Relaxed structures: Pbam Ti9Se2(010) on Fm-3m Au(110)

3 cells of Ti9Se2(010) on 6 of Au(110), with [100] along [1-1-1]; the film is strained by +4.8% and −3.2% in the plane and +0.0% along its normal. The learned potential PET-MAD placed the film on the substrate, for up to three pairs of terminations. DFT then relaxed up to 6 Å on each side of the interface, with the rest of the substrate held and the rest of the film rigid, and the same atoms of each slab alone.

The interface (48 Au, 12 Se and 54 Ti atoms), relaxed in r2SCAN+rVV10:
114
Lattice="5.8147 4.1116 0 -5.8147 8.2232 0 0 0 40.32" pbc="T T F"
Au -1.448 2.052 7.26
Au 1.46 2.052 7.26
Au -4.355 6.164 7.26
Au -1.448 6.164 7.26
Au 1.46 6.164 7.26
Au -1.448 10.275 7.26
Au -2.903 4.108 8.518
Au 0.005 4.108 8.518
Au 2.912 4.108 8.518
Au -5.81 8.22 8.518
Au -2.903 8.219 8.518
Au 0.005 8.22 8.518
Au -1.45 2.054 10.102
Au 1.458 2.054 10.102
Au -4.357 6.166 10.102
Au -1.45 6.166 10.102
Au 1.458 6.166 10.102
Au -1.45 10.278 10.102
Au 0.002 0.001 11.517
Au -2.906 4.112 11.517
Au 0.002 4.112 11.517
Au 2.909 4.112 11.517
Au -2.906 8.224 11.517
Au 0.001 8.224 11.517
Au 1.474 2.056 12.92
Au 4.353 6.144 12.975
Au -1.454 6.205 13.049
Au 1.406 6.17 12.979
Au -1.446 10.222 13.023
Au 1.435 10.275 12.955
Au 2.865 8.205 14.307
Au -0.093 4.111 14.414
Au 2.914 4.115 14.417
Au 0.011 12.294 14.376
Au -2.874 8.199 14.505
Au -0.05 8.199 14.619
Au 1.501 2.103 15.675
Au 1.391 6 15.846
Au 4.342 5.982 15.924
Au 1.447 10.213 15.869
Au -1.44 10.398 16.014
Au -1.56 6.303 16.181
Au 2.784 8.084 17.015
Au -5.343 8.327 17.155
Au -0.134 3.894 17.308
Au 2.458 3.084 18.023
Au -1.925 8.527 17.977
Au 0.274 6.474 18.351
Ti 0.121 1.887 19.198
Ti -1.716 4.78 19.322
Ti -3.841 7.429 19.306
Se 3.392 6.288 19.417
Se 1.464 9.087 19.467
Se -0.619 11.678 19.554
Ti 1.033 4.467 20.03
Ti -2.847 10.032 20.194
Ti -1.054 7.491 20.337
Ti 1.786 7.214 21.173
Ti 3.705 4.532 21.259
Ti -0.103 9.981 21.339
Ti -1.065 3.098 21.521
Ti -2.984 5.914 21.625
Ti -4.982 8.654 21.573
Ti 1.567 2.993 22.342
Ti -0.325 5.561 22.32
Ti -2.363 8.551 22.43
Ti 2.164 5.462 23.319
Ti 0.205 8.101 23.253
Ti -1.74 10.966 23.346
Ti -0.786 1.299 23.622
Ti -2.735 4.031 23.583
Ti -4.668 6.784 23.624
Ti -0.044 3.876 24.554
Ti -1.982 6.617 24.554
Ti -3.921 9.358 24.554
Se 3.52 6.398 25.437
Se 1.582 9.139 25.437
Se -0.357 11.88 25.437
Ti 2.777 3.83 25.653
Ti 0.839 6.571 25.653
Ti -1.1 9.312 25.653
Ti -0.131 1.778 26.856
Ti -2.069 4.519 26.856
Ti -4.007 7.26 26.856
Se 0.611 4.342 27.072
Se -1.327 7.083 27.072
Se -3.265 9.824 27.072
Ti 2.867 5.927 27.954
Ti 0.929 8.668 27.954
Ti -1.009 11.409 27.954
Ti 2.1 3.34 28.878
Ti 0.162 6.081 28.878
Ti -1.776 8.822 28.878
Ti -0.767 3.367 29.166
Ti -2.705 6.108 29.166
Ti -4.643 8.849 29.166
Ti 4.427 4.985 30.144
Ti 2.489 7.726 30.144
Ti 0.551 10.467 30.144
Ti 1.793 5.175 30.898
Ti -0.145 7.916 30.898
Ti -2.084 10.657 30.898
Ti 0.828 2.433 31.251
Ti -1.11 5.175 31.251
Ti -3.049 7.916 31.251
Ti 3.883 6.653 32.221
Ti 1.945 9.394 32.221
Ti 0.007 12.135 32.221
Ti 3.049 4.006 32.957
Ti 1.111 6.747 32.957
Ti -0.827 9.488 32.957
Se 0.415 4.198 33.066
Se -1.523 6.939 33.066
Se -3.461 9.68 33.066

The strained slab of Pbam Ti9Se2(010) alone (12 Se and 54 Ti atoms), relaxed in r2SCAN+rVV10:
66
Lattice="5.8147 4.1116 0 -5.8147 8.2232 0 0 0 26.88" pbc="T T F"
Se 3.353 6.205 6.586
Se 1.404 8.937 6.575
Se -0.53 11.681 6.583
Ti 0.14 1.873 6.819
Ti -1.806 4.62 6.787
Ti -3.749 7.344 6.759
Ti 0.96 4.544 7.448
Ti -0.993 7.271 7.42
Ti -2.882 9.957 7.432
Ti 3.723 4.408 8.434
Ti 1.781 7.153 8.432
Ti -0.155 9.887 8.434
Ti -3.027 5.812 8.838
Ti -4.941 8.542 8.849
Ti -1.067 3.086 8.862
Ti 1.587 2.875 9.485
Ti -0.38 5.668 9.512
Ti -2.288 8.36 9.541
Ti 2.102 5.316 10.473
Ti 0.189 8.08 10.505
Ti -1.764 10.814 10.486
Ti -0.829 1.191 10.804
Ti -2.769 3.928 10.807
Ti -4.706 6.671 10.809
Ti -0.086 3.767 11.742
Ti -2.024 6.508 11.742
Ti -3.962 9.249 11.742
Se 3.478 6.289 12.626
Se 1.54 9.03 12.626
Se -0.398 11.771 12.626
Ti 2.735 3.721 12.841
Ti 0.797 6.463 12.841
Ti -1.141 9.204 12.841
Ti -0.172 1.669 14.044
Ti -2.11 4.41 14.044
Ti -4.049 7.151 14.044
Se 0.569 4.233 14.26
Se -1.369 6.974 14.26
Se -3.307 9.715 14.26
Ti 2.826 5.818 15.142
Ti 0.887 8.559 15.142
Ti -1.051 11.301 15.142
Ti 2.059 3.231 16.066
Ti 0.121 5.972 16.066
Ti -1.818 8.713 16.066
Ti -0.808 3.258 16.354
Ti -2.747 5.999 16.354
Ti -4.685 8.741 16.354
Ti 4.385 4.877 17.332
Ti 2.447 7.618 17.332
Ti 0.509 10.359 17.332
Ti 1.751 5.066 18.086
Ti -0.187 7.807 18.086
Ti -2.125 10.548 18.086
Ti 0.786 2.325 18.439
Ti -1.152 5.066 18.439
Ti -3.09 7.807 18.439
Ti 3.842 6.544 19.409
Ti 1.903 9.285 19.409
Ti -0.035 12.026 19.409
Ti 3.008 3.897 20.145
Ti 1.069 6.638 20.145
Ti -0.869 9.379 20.145
Se 0.373 4.089 20.254
Se -1.565 6.83 20.254
Se -3.503 9.571 20.254
